Relaxed surfaces of V4Se14In7 (P3)

Miller indices refer to the conventional cell with roughly a = 6.9 Å, c = 16.5 Å. A slab's termination, or an adsorbate's site, needn't be the most stable one. Unless it was free, the lattice is the bulk crystal's, which may come from another functional.

A (0001) slab (7 In, 14 Se and 4 V atoms, net moment 5.1 μB), relaxed in r2SCAN with the first 7 atoms held:
25
Lattice="7.0183 0 0 -3.5092 6.078 0 0 0 27.7742" pbc="T T F"
In 3.509 2.026 12.458
Se -1.164 2.026 15.176
Se 2.336 4.057 15.176
Se -1.172 6.073 15.176
In 4.676 0.005 16.453
In 1.176 2.026 16.453
In 4.676 4.047 16.453
Se 3.509 2.026 7.383
Se 0 2.054 7.506
Se -1.731 5.051 7.506
Se 1.731 5.051 7.506
V 0 0 8.731
V 3.509 0.161 9.014
V 1.894 2.959 9.014
V 5.124 2.958 9.014
Se 0 4.052 10.353
Se 1.701 0.982 10.498
Se 5.317 0.982 10.498
Se 3.51 4.114 10.498
In 4.677 0.004 19.253
In 1.174 2.026 19.253
In 4.677 4.048 19.253
Se -1.166 2.026 20.505
Se 2.338 4.055 20.505
Se -1.171 6.075 20.505

A (0001) slab (7 In, 14 Se and 4 V atoms, net moment 5.2 μB), relaxed in r2SCAN with the first 14 atoms held:
25
Lattice="7.0183 0 0 -3.5092 6.078 0 0 0 28.5124" pbc="T T F"
In 4.678 0.002 11.358
In 1.172 2.026 11.358
In 4.678 4.05 11.358
Se 2.339 0 12.598
Se -1.17 2.026 12.598
Se 2.34 4.052 12.598
Se 3.509 2.026 16.055
Se 0.007 2.058 16.223
Se -1.73 5.043 16.223
Se 1.723 5.055 16.223
V 0 0 17.447
V 3.505 0.186 17.71
V 1.918 2.949 17.71
V 5.105 2.943 17.71
Se 2.34 0 7.305
Se -1.17 2.026 7.305
Se 2.339 4.052 7.305
In 4.679 0 8.559
In 1.169 2.026 8.559
In -2.339 4.053 8.559
Se 0 4.052 19.022
Se 1.702 0.986 19.204
Se 5.314 0.981 19.204
Se 3.512 4.111 19.204
In 3.509 2.026 21.189
